Relaxed structures from a DFT study of these cases:
- dichlorobis(cyclopentadienyl)hafnium adsorbed on a full inhibitor layer of (dimethylamino)trimethylsilane (bound by SiMe3(NMe2) + H* → SiC3H9* + C2H7N; 2.5 per nm²) on amorphous HfO2 with 6.7 OH per nm²
- the reaction O-H* + HfCp2Cl2 → O-Hf(C5H5)2Cl* + HCl (HfCp2Cl2 = dichlorobis(cyclopentadienyl)hafnium) at a full inhibitor layer of (dimethylamino)trimethylsilane (bound by SiMe3(NMe2) + H* → SiC3H9* + C2H7N; 2.5 per nm²) on amorphous HfO2 with 6.7 OH per nm²
- the reaction O-H* + HfCp2Cl2 → O-Hf(C5H5)Cl2* + CpH (HfCp2Cl2 = dichlorobis(cyclopentadienyl)hafnium) at a full inhibitor layer of (dimethylamino)trimethylsilane (bound by SiMe3(NMe2) + H* → SiC3H9* + C2H7N; 2.5 per nm²) on amorphous HfO2 with 6.7 OH per nm²
- the reaction O-[C3H9Si]* + HfCp2Cl2 → O-Hf(C5H5)2Cl* + [C3H9Si]Cl (HfCp2Cl2 = dichlorobis(cyclopentadienyl)hafnium) at a full inhibitor layer of (dimethylamino)trimethylsilane (bound by SiMe3(NMe2) + H* → SiC3H9* + C2H7N; 2.5 per nm²) on amorphous HfO2 with 6.7 OH per nm²
- dichlorobis(cyclopentadienyl)hafnium adsorbed on a full inhibitor layer of (dimethylamino)trimethylsilane (bound by SiMe3(NMe2) + H* → SiC3H9* + C2H7N; 2.5 per nm²), less one molecule per cell, on amorphous HfO2 with 6.7 OH per nm²
- the reaction O-H* + HfCp2Cl2 → O-Hf(C5H5)2Cl* + HCl (HfCp2Cl2 = dichlorobis(cyclopentadienyl)hafnium) at a full inhibitor layer of (dimethylamino)trimethylsilane (bound by SiMe3(NMe2) + H* → SiC3H9* + C2H7N; 2.5 per nm²), less one molecule per cell, on amorphous HfO2 with 6.7 OH per nm²
- the reaction O-H* + HfCp2Cl2 → O-Hf(C5H5)Cl2* + CpH (HfCp2Cl2 = dichlorobis(cyclopentadienyl)hafnium) at a full inhibitor layer of (dimethylamino)trimethylsilane (bound by SiMe3(NMe2) + H* → SiC3H9* + C2H7N; 2.5 per nm²), less one molecule per cell, on amorphous HfO2 with 6.7 OH per nm²
- the reaction O-[C3H9Si]* + HfCp2Cl2 → O-Hf(C5H5)2Cl* + [C3H9Si]Cl (HfCp2Cl2 = dichlorobis(cyclopentadienyl)hafnium) at a full inhibitor layer of (dimethylamino)trimethylsilane (bound by SiMe3(NMe2) + H* → SiC3H9* + C2H7N; 2.5 per nm²), less one molecule per cell, on amorphous HfO2 with 6.7 OH per nm²

They can include metastable forms and reference structures, such as a clean host or a free molecule. Learned potentials proposed many of the starting structures, and made any amorphous part.

A slab (C16Cl2H40Hf29O63Si2), relaxed in r2SCAN+rVV10 with the first 49 atoms held:
152
Lattice="11.0452 0 0 -0.3012 10.8186 0 0 0 30" pbc="T T F"
H 3.936 6.808 6
O 4.147 7.473 6.655
H 0.503 1.544 7.021
H 2.618 3.776 7.005
O 1.034 0.885 7.479
O 1.971 3.436 7.627
H 6.892 8.544 7.691
O 1.544 9.102 7.87
O 9.528 8.735 8.066
Hf 3.057 7.979 8.209
H 4.377 10.627 8.22
O 2.018 6.307 8.3
O 4.565 9.685 8.312
O 6.901 8.257 8.61
Hf -0.088 9.996 8.559
O 10.165 4.413 8.75
Hf 2.333 1.742 8.914
O 4.261 1.958 8.916
Hf 1.026 4.792 8.981
H 6.879 6.044 8.958
O 9.872 0.572 9.287
O 6.962 5.309 9.578
O 7.571 2.533 9.751
Hf 8.725 8.243 9.782
O 1.72 0.124 9.932
Hf 5.617 9.168 10.042
O 1.548 3.061 10.13
Hf 8.717 4.309 10.109
O 3.958 7.954 10.117
Hf 5.618 2.347 10.356
O 9.403 6.454 10.389
O 10.53 9.066 10.431
O 5.564 0.263 10.567
Hf 8.797 1.012 10.78
O 7.66 9.826 10.836
O 0.983 5.385 10.872
O 5.046 4.194 10.951
O 6.887 7.56 10.973
O 9.74 2.813 11.216
Hf 6.206 5.764 11.69
O 1.466 8.172 11.661
Hf 0.733 10.249 11.7
Hf -0.152 6.857 11.828
Hf 0.517 3.438 11.92
O 7.726 4.499 11.956
O 4.279 2.079 12.061
O 6.846 1.814 12.203
Hf 3.387 7.977 12.179
O 5.192 9.052 12.168
O 9.952 0.18 12.266
O 0.991 1.495 12.352
O 4.165 6.132 12.366
Hf 5.167 0.317 12.64
O 10.285 5.031 12.594
O 2.781 10.173 12.559
Hf 7.374 8.725 12.746
Hf 4.02 3.936 12.801
O 9.399 8.098 12.789
O 2.05 4.113 13.21
O 6.76 6.906 13.445
O 6.672 10.485 13.546
Hf 7.399 3.169 13.633
O 5.762 4.384 13.633
O 0.428 9.88 13.721
O 0.416 6.851 13.909
Hf 10.742 1.059 13.991
O -0.048 3.134 14.24
O 2.987 8.074 14.242
O 8.802 1.765 14.328
O 4.407 0.189 14.508
O 3.806 2.791 14.617
Hf 10.269 5.133 14.578
Hf 10.125 8.622 14.732
Hf 2.259 10.09 14.713
O 8.289 4.722 14.847
O 7.917 8.761 14.829
O 1.537 1.153 15.039
O 6.451 1.992 15.093
Hf 1.898 3.285 15.15
Hf 7.817 0.212 15.216
H 5.597 5.146 15.175
Hf 7.498 6.685 15.312
Hf 1.899 6.841 15.409
O 9.569 10.537 15.361
O 3.169 5.08 15.621
O 9.523 6.834 15.583
O 0.765 5.026 15.852
O 0.936 8.576 15.895
Hf 4.634 1.572 15.986
O 5.811 5.658 16.008
O 6.269 0.152 16.678
O 3.165 10.593 16.653
O 2.761 2.533 17.014
H 6.165 3.461 17.024
H 5.688 10.121 17.037
O 3.205 7.089 17.091
O 7.262 7.61 17.106
H 0.511 0.08 17.344
O 5.247 3.294 17.279
Hf 4.167 5.157 17.279
H 2.487 10.662 17.334
H 10.737 2.859 17.481
H 3.201 7.839 17.689
H 9.2 5.371 17.93
H 10.622 7.648 17.954
C 1.036 0.33 18.267
Si 1.834 2.04 18.308
C 0.321 3.134 18.338
H 0.539 4.197 18.266
Cl 8.472 10.166 18.407
H 1.348 10.289 18.563
C 9.296 6.045 18.768
C 10.059 7.24 18.784
O 3.094 4.92 18.944
Hf 7.703 7.911 18.866
H 0.267 0.399 19.046
H 10.767 2.947 19.233
Cl 5.664 6.431 19.234
H 6.649 0.757 19.287
H 1.756 7.649 19.509
H 4.985 9.223 19.518
H 3.397 0.944 19.82
C 2.945 1.941 19.813
H 3.734 2.69 19.795
C 8.684 5.903 20.034
C 9.929 7.82 20.071
H 3.404 7.873 20.132
C 5.759 9.65 20.143
C 6.357 0.29 20.231
H 0.161 5.135 20.341
H 8.024 5.104 20.331
C 2.449 7.378 20.31
Si 2.636 5.512 20.404
H 10.368 8.757 20.38
H 5.434 0.805 20.544
H 2.389 2.041 20.748
C 9.08 6.999 20.84
C 0.984 4.868 21
H 0.974 3.786 21.137
C 6.443 9.006 21.133
H 2.038 7.773 21.244
C 7.372 0.373 21.318
H 6.309 7.967 21.414
H 7.847 1.293 21.627
H 4.852 5.417 21.598
C 3.841 5.048 21.767
C 7.273 9.967 21.845
H 3.894 3.962 21.877
H 8.783 7.171 21.864
H 0.786 5.326 21.974
H 3.483 5.452 22.718
H 7.94 9.719 22.659

A slab (C11Cl2H34Hf29O63Si2), relaxed in r2SCAN+rVV10 with the first 49 atoms held:
141
Lattice="11.0452 0 0 -0.3012 10.8186 0 0 0 30" pbc="T T F"
H 3.936 6.808 6
O 4.147 7.473 6.655
H 0.503 1.544 7.021
H 2.618 3.776 7.005
O 1.034 0.885 7.479
O 1.971 3.436 7.627
H 6.892 8.544 7.691
O 1.544 9.102 7.87
O 9.528 8.735 8.066
Hf 3.057 7.979 8.209
H 4.377 10.627 8.22
O 2.018 6.307 8.3
O 4.565 9.685 8.312
O 6.901 8.257 8.61
Hf -0.088 9.996 8.559
O 10.165 4.413 8.75
Hf 2.333 1.742 8.914
O 4.261 1.958 8.916
Hf 1.026 4.792 8.981
H 6.879 6.044 8.958
O 9.872 0.572 9.287
O 6.962 5.309 9.578
O 7.571 2.533 9.751
Hf 8.725 8.243 9.782
O 1.72 0.124 9.932
Hf 5.617 9.168 10.042
O 1.548 3.061 10.13
Hf 8.717 4.309 10.109
O 3.958 7.954 10.117
Hf 5.618 2.347 10.356
O 9.403 6.454 10.389
O 10.53 9.066 10.431
O 5.564 0.263 10.567
Hf 8.797 1.012 10.78
O 7.66 9.826 10.836
O 0.983 5.385 10.872
O 5.046 4.194 10.951
O 6.887 7.56 10.973
O 9.74 2.813 11.216
Hf 6.206 5.764 11.69
O 1.466 8.172 11.661
Hf 0.733 10.249 11.7
Hf -0.152 6.857 11.828
Hf 0.517 3.438 11.92
O 7.726 4.499 11.956
O 4.279 2.079 12.061
O 6.846 1.814 12.203
Hf 3.387 7.977 12.179
O 5.192 9.052 12.168
O 9.961 0.181 12.267
O 0.994 1.495 12.348
O 4.18 6.125 12.357
Hf 5.159 0.303 12.64
O 10.279 5.039 12.591
O 2.783 10.192 12.563
Hf 7.375 8.699 12.746
Hf 4.051 3.944 12.831
O 9.403 8.104 12.782
O 2.074 4.05 13.158
O 6.755 6.886 13.473
O 6.704 10.472 13.48
Hf 7.453 3.159 13.596
O 5.796 4.336 13.657
O 0.438 9.91 13.725
O 0.39 6.871 13.906
Hf 10.775 1.07 13.991
O -0.052 3.157 14.203
O 3 8.099 14.24
O 8.848 1.758 14.309
O 4.482 0.035 14.548
Hf 10.24 5.149 14.573
Hf 10.139 8.609 14.721
O 3.841 2.751 14.776
O 7.922 8.759 14.834
Hf 2.247 10.093 14.757
O 8.278 4.718 14.851
O 6.499 1.887 14.987
Hf 7.875 0.16 15.149
O 1.557 1.217 15.055
Hf 1.881 3.341 15.104
H 5.641 5.017 15.18
O 3.202 5.187 15.272
Hf 7.463 6.653 15.366
Hf 1.909 6.822 15.368
O 9.598 10.525 15.387
O 9.493 6.84 15.587
O 0.746 5.043 15.818
Hf 4.824 1.467 15.942
O 0.966 8.63 15.859
O 5.784 5.499 16.051
O 3.085 10.796 16.693
O 6.524 0.136 16.753
H 10.564 2.276 17.008
Hf 4.066 4.899 17.117
O 7.21 7.568 17.149
O 2.508 3.397 17.173
O 2.934 6.744 17.207
H 6.065 10.201 17.338
H 2.771 0.072 17.425
H 0.485 0.842 17.361
O 5.137 3.029 17.384
H 9.743 9.601 17.558
H 6.023 3.152 17.745
C 0.141 1.792 17.771
H 10.635 7.094 17.963
H 2.853 7.271 18.007
H 10.888 4.712 18.268
Si 1.482 2.927 18.412
C 9.708 9.051 18.488
H 10.524 1.578 18.617
C 10.197 7.738 18.712
Hf 7.746 7.615 18.931
C 0.563 4.421 19.036
O 4.143 5.231 19.079
H 1.205 5.278 19.234
H 2.825 1.041 19.298
Cl 7.636 5.256 19.316
C 2.52 2.024 19.667
Cl 5.976 9.037 19.703
C 9.186 9.533 19.711
H 3.388 8.171 19.787
H 3.429 2.585 19.887
H 0 4.188 19.945
H 8.711 10.489 19.865
H 1.851 7.291 19.973
C 9.992 7.425 20.079
C 2.851 7.438 20.395
H 1.98 1.864 20.603
Si 3.809 5.831 20.574
H 10.236 6.486 20.551
C 9.365 8.528 20.694
H 1.837 4.367 21.24
H 6.004 6.872 21.297
H 2.707 7.901 21.376
C 5.325 6.095 21.639
C 2.794 4.677 21.652
H 5.89 5.167 21.743
H 9.041 8.586 21.722
H 3.359 3.781 21.919
H 2.592 5.218 22.583
H 4.978 6.389 22.634

A slab (C6H30Hf28O63Si2), relaxed in r2SCAN+rVV10 with the first 49 atoms held:
129
Lattice="11.0452 0 0 -0.3012 10.8186 0 0 0 30" pbc="T T F"
H 3.936 6.808 6
O 4.147 7.473 6.655
H 0.503 1.544 7.021
H 2.618 3.776 7.005
O 1.034 0.885 7.479
O 1.971 3.436 7.627
H 6.892 8.544 7.691
O 1.544 9.102 7.87
O 9.528 8.735 8.066
Hf 3.057 7.979 8.209
H 4.377 10.627 8.22
O 2.018 6.307 8.3
O 4.565 9.685 8.312
O 6.901 8.257 8.61
Hf -0.088 9.996 8.559
O 10.165 4.413 8.75
Hf 2.333 1.742 8.914
O 4.261 1.958 8.916
Hf 1.026 4.792 8.981
H 6.879 6.044 8.958
O 9.872 0.572 9.287
O 6.962 5.309 9.578
O 7.571 2.533 9.751
Hf 8.725 8.243 9.782
O 1.72 0.124 9.932
Hf 5.617 9.168 10.042
O 1.548 3.061 10.13
Hf 8.717 4.309 10.109
O 3.958 7.954 10.117
Hf 5.618 2.347 10.356
O 9.403 6.454 10.389
O 10.53 9.066 10.431
O 5.564 0.263 10.567
Hf 8.797 1.012 10.78
O 7.66 9.826 10.836
O 0.983 5.385 10.872
O 5.046 4.194 10.951
O 6.887 7.56 10.973
O 9.74 2.813 11.216
Hf 6.206 5.764 11.69
O 1.466 8.172 11.661
Hf 0.733 10.249 11.7
Hf -0.152 6.857 11.828
Hf 0.517 3.438 11.92
O 7.726 4.499 11.956
O 4.279 2.079 12.061
O 6.846 1.814 12.203
Hf 3.387 7.977 12.179
O 5.192 9.052 12.168
O 9.967 0.177 12.261
O 0.996 1.492 12.35
O 4.181 6.122 12.351
Hf 5.159 0.298 12.631
O 10.289 5.043 12.598
O 2.787 10.188 12.551
Hf 7.385 8.703 12.741
Hf 4.046 3.955 12.824
O 9.407 8.104 12.79
O 2.077 3.992 13.154
O 6.751 6.895 13.472
O 6.704 10.469 13.478
Hf 7.489 3.149 13.592
O 5.809 4.31 13.62
O 0.446 9.913 13.731
O 0.378 6.885 13.919
Hf 10.788 1.071 13.994
O -0.056 3.163 14.213
O 3.001 8.109 14.238
O 8.863 1.747 14.276
O 4.471 0.055 14.532
Hf 10.23 5.162 14.582
Hf 10.146 8.613 14.748
O 8.288 4.708 14.826
O 7.942 8.776 14.837
Hf 2.248 10.085 14.757
O 3.878 2.795 14.891
O 6.544 1.894 15.038
H 5.788 4.892 14.978
Hf 7.899 0.152 15.139
O 1.561 1.233 15.08
Hf 1.875 3.343 15.116
O 3.218 5.223 15.128
Hf 7.433 6.709 15.372
Hf 1.907 6.82 15.367
O 9.62 10.534 15.397
O 9.467 6.852 15.624
O 0.758 5.049 15.812
O 5.876 5.346 15.896
O 0.99 8.637 15.866
Hf 4.864 1.419 15.962
O 3.095 10.764 16.696
O 6.212 10.811 16.697
Hf 4.181 4.842 16.907
O 6.667 7.695 16.95
H 6.08 9.899 17.01
H 10.469 2.853 17.226
O 2.514 3.492 17.18
O 2.948 6.613 17.184
H 2.769 0.049 17.417
H 0.273 1.317 17.442
O 5.092 2.928 17.459
H 6.108 7.178 17.541
C 0.025 2.265 17.927
H 5.915 3.043 17.943
H 2.991 7.162 17.97
Si 1.537 3.205 18.498
H 0.463 5.425 18.554
O 4.901 5.511 18.638
H 10.43 2.043 18.786
H 4.413 8.517 19.141
H 2.773 1.205 19.349
C 1.027 4.822 19.268
H 7.311 7.324 19.514
H 1.897 5.403 19.585
C 2.517 2.199 19.726
H 3.456 2.705 19.964
H 3.059 7.746 19.997
C 4.142 7.91 20.011
Si 5.109 6.299 20.055
H 0.403 4.655 20.151
H 7.51 5.754 20.294
C 6.92 6.675 20.301
H 1.961 2.064 20.657
H 4.351 8.515 20.898
H 7.09 7.169 21.261
H 3.433 5.003 21.368
H 5.043 4.297 21.513
C 4.495 5.241 21.467
H 4.632 5.749 22.425

A slab (C16Cl2H40Hf29O63Si2), relaxed in r2SCAN+rVV10 with the first 49 atoms held:
152
Lattice="11.0452 0 0 -0.3012 10.8186 0 0 0 30" pbc="T T F"
H 3.936 6.808 6
O 4.147 7.473 6.655
H 0.503 1.544 7.021
H 2.618 3.776 7.005
O 1.034 0.885 7.479
O 1.971 3.436 7.627
H 6.892 8.544 7.691
O 1.544 9.102 7.87
O 9.528 8.735 8.066
Hf 3.057 7.979 8.209
H 4.377 10.627 8.22
O 2.018 6.307 8.3
O 4.565 9.685 8.312
O 6.901 8.257 8.61
Hf -0.088 9.996 8.559
O 10.165 4.413 8.75
Hf 2.333 1.742 8.914
O 4.261 1.958 8.916
Hf 1.026 4.792 8.981
H 6.879 6.044 8.958
O 9.872 0.572 9.287
O 6.962 5.309 9.578
O 7.571 2.533 9.751
Hf 8.725 8.243 9.782
O 1.72 0.124 9.932
Hf 5.617 9.168 10.042
O 1.548 3.061 10.13
Hf 8.717 4.309 10.109
O 3.958 7.954 10.117
Hf 5.618 2.347 10.356
O 9.403 6.454 10.389
O 10.53 9.066 10.431
O 5.564 0.263 10.567
Hf 8.797 1.012 10.78
O 7.66 9.826 10.836
O 0.983 5.385 10.872
O 5.046 4.194 10.951
O 6.887 7.56 10.973
O 9.74 2.813 11.216
Hf 6.206 5.764 11.69
O 1.466 8.172 11.661
Hf 0.733 10.249 11.7
Hf -0.152 6.857 11.828
Hf 0.517 3.438 11.92
O 7.726 4.499 11.956
O 4.279 2.079 12.061
O 6.846 1.814 12.203
Hf 3.387 7.977 12.179
O 5.192 9.052 12.168
O 9.959 0.166 12.264
O 0.985 1.479 12.338
O 4.181 6.115 12.339
O 2.794 10.169 12.543
Hf 5.169 0.303 12.628
O 10.294 5.041 12.596
Hf 7.391 8.694 12.748
Hf 4.031 3.995 12.775
O 9.409 8.105 12.774
O 2.091 3.872 13.155
O 6.785 6.865 13.482
O 6.695 10.457 13.485
Hf 7.48 3.141 13.616
O 5.772 4.264 13.623
O 0.454 9.907 13.73
O 0.381 6.886 13.912
Hf 10.793 1.072 13.989
O -0.07 3.161 14.224
O 3.01 8.1 14.237
O 8.865 1.739 14.251
O 4.418 0.158 14.508
Hf 10.19 5.169 14.58
Hf 10.151 8.605 14.737
Hf 2.253 10.074 14.748
O 8.262 4.691 14.813
O 7.98 8.792 14.835
H 5.77 4.89 14.941
O 3.177 5.172 15.028
Hf 7.921 0.145 15.132
O 1.574 1.229 15.08
O 6.567 1.876 15.087
Hf 1.846 3.336 15.151
O 3.902 2.851 15.278
Hf 7.358 6.74 15.422
Hf 1.913 6.794 15.363
O 9.645 10.544 15.399
O 9.43 6.863 15.584
O 0.725 5.067 15.804
O 5.838 5.32 15.875
O 0.994 8.607 15.876
Hf 4.943 1.296 16.07
O 6.048 7.988 16.388
H 5.205 7.588 16.627
H 6.043 9.677 16.693
O 3.154 10.608 16.688
O 6.226 10.661 16.657
Hf 4.167 4.596 16.795
O 3.075 6.508 17.114
H 10.279 3.022 17.195
O 2.329 3.569 17.253
H 2.644 10.501 17.495
H 0.073 1.511 17.576
O 5.026 2.726 17.599
H 10.063 10.008 17.747
C 10.837 2.491 17.975
H 2.989 6.783 18.028
H 9.987 8.261 18.002
Cl 7.963 6.066 18.123
H 5.51 2.9 18.407
H 0.133 5.701 18.398
Si 1.281 3.487 18.524
C 9.759 9.23 18.454
O 4.808 5.183 18.633
H 4.286 8.183 18.593
H 8.681 9.296 18.591
H 10.141 2.334 18.804
H 6.82 8.8 18.818
H 1.755 8.85 18.927
C 0.742 5.164 19.127
H 7.543 3.011 19.233
H 1.596 10.598 19.181
H 1.606 5.781 19.391
C 4.868 8.043 19.49
H 2.748 1.779 19.608
C 6.225 8.388 19.615
C 1.456 9.617 19.646
Hf 6.146 5.854 19.804
C 2.2 2.666 19.932
H 0.154 5.063 20.043
Si 10.69 9.452 20.035
C 7.239 3.553 20.118
H 2.933 3.38 20.319
H 10.497 0.997 20.515
H 5.139 2.89 20.472
H 2.108 9.565 20.519
H 9.055 4.768 20.563
C 4.44 7.478 20.714
H 1.542 2.386 20.758
C 5.988 3.492 20.761
C 8.051 4.477 20.83
H 3.451 7.104 20.937
C 6.647 8.066 20.929
C 10.366 0.057 21.055
Cl 10.446 7.751 21.236
H 7.643 8.191 21.326
H 9.001 10.762 21.275
C 5.537 7.516 21.609
C 6.002 4.412 21.837
C 7.301 4.988 21.898
H 10.903 0.132 22.002
H 5.191 4.586 22.528
H 7.642 5.721 22.613
H 5.526 7.174 22.632

A slab (C13ClH31Hf29O63Si), relaxed in r2SCAN+rVV10 with the first 49 atoms held:
138
Lattice="11.0452 0 0 -0.3012 10.8186 0 0 0 30" pbc="T T F"
H 3.936 6.808 6
O 4.147 7.473 6.655
H 0.503 1.544 7.021
H 2.618 3.776 7.005
O 1.034 0.885 7.479
O 1.971 3.436 7.627
H 6.892 8.544 7.691
O 1.544 9.102 7.87
O 9.528 8.735 8.066
Hf 3.057 7.979 8.209
H 4.377 10.627 8.22
O 2.018 6.307 8.3
O 4.565 9.685 8.312
O 6.901 8.257 8.61
Hf -0.088 9.996 8.559
O 10.165 4.413 8.75
Hf 2.333 1.742 8.914
O 4.261 1.958 8.916
Hf 1.026 4.792 8.981
H 6.879 6.044 8.958
O 9.872 0.572 9.287
O 6.962 5.309 9.578
O 7.571 2.533 9.751
Hf 8.725 8.243 9.782
O 1.72 0.124 9.932
Hf 5.617 9.168 10.042
O 1.548 3.061 10.13
Hf 8.717 4.309 10.109
O 3.958 7.954 10.117
Hf 5.618 2.347 10.356
O 9.403 6.454 10.389
O 10.53 9.066 10.431
O 5.564 0.263 10.567
Hf 8.797 1.012 10.78
O 7.66 9.826 10.836
O 0.983 5.385 10.872
O 5.046 4.194 10.951
O 6.887 7.56 10.973
O 9.74 2.813 11.216
Hf 6.206 5.764 11.69
O 1.466 8.172 11.661
Hf 0.733 10.249 11.7
Hf -0.152 6.857 11.828
Hf 0.517 3.438 11.92
O 7.726 4.499 11.956
O 4.279 2.079 12.061
O 6.846 1.814 12.203
Hf 3.387 7.977 12.179
O 5.192 9.052 12.168
O 9.958 0.167 12.265
O 0.984 1.481 12.34
O 4.18 6.114 12.339
O 2.793 10.172 12.544
Hf 5.167 0.301 12.63
O 10.294 5.04 12.595
Hf 7.391 8.694 12.748
Hf 4.032 3.993 12.774
O 9.41 8.106 12.772
O 2.09 3.88 13.157
O 6.784 6.864 13.48
O 6.696 10.459 13.483
Hf 7.481 3.14 13.614
O 5.772 4.264 13.621
O 0.453 9.912 13.729
O 0.385 6.884 13.91
Hf 10.792 1.071 13.992
O -0.07 3.162 14.225
O 3.009 8.102 14.237
O 8.864 1.738 14.253
O 4.427 0.138 14.516
Hf 10.196 5.169 14.579
Hf 10.151 8.608 14.736
O 8.265 4.693 14.808
O 7.978 8.79 14.831
Hf 2.249 10.077 14.751
H 5.768 4.882 14.941
O 3.176 5.178 15.043
Hf 7.919 0.143 15.132
O 1.573 1.232 15.079
O 6.563 1.877 15.082
Hf 1.845 3.341 15.153
O 3.899 2.853 15.264
Hf 7.368 6.727 15.414
Hf 1.912 6.802 15.367
O 9.641 10.541 15.406
O 9.433 6.864 15.574
O 0.727 5.071 15.809
O 5.838 5.313 15.874
O 0.992 8.614 15.87
Hf 4.935 1.306 16.063
O 6.083 7.961 16.422
H 5.237 7.555 16.643
H 6.049 9.688 16.721
O 3.121 10.646 16.7
O 6.221 10.669 16.659
Hf 4.166 4.612 16.805
O 3.084 6.526 17.119
H 10.15 3.235 17.3
O 2.332 3.56 17.258
H 10.966 1.662 17.425
H 2.523 10.669 17.451
O 5.024 2.74 17.593
C 10.754 2.598 17.953
H 3.02 6.859 18.016
Cl 8.05 5.948 18.094
H 5.57 2.909 18.362
Si 1.276 3.446 18.522
H 0.4 5.774 18.521
O 4.852 5.221 18.624
H 4.598 8.278 18.567
H 10.135 2.348 18.821
H 7.195 8.709 18.856
H 7.539 2.912 19.198
C 0.906 5.128 19.241
H 2.502 1.483 19.451
C 5.16 8.095 19.469
H 1.835 5.609 19.559
C 6.538 8.336 19.625
C 2.101 2.419 19.849
Hf 6.241 5.811 19.777
C 7.235 3.456 20.082
H 0.27 5.041 20.127
H 2.934 2.979 20.281
H 5.107 2.873 20.384
H 9.093 4.58 20.578
H 1.409 2.174 20.659
C 5.972 3.437 20.701
C 4.667 7.558 20.681
C 8.07 4.338 20.822
H 3.648 7.256 20.881
C 6.904 7.968 20.943
H 7.897 8.026 21.364
C 5.744 7.496 21.598
C 6.001 4.341 21.789
C 7.321 4.862 21.884
H 5.184 4.54 22.466
H 7.674 5.565 22.622
H 5.685 7.145 22.616
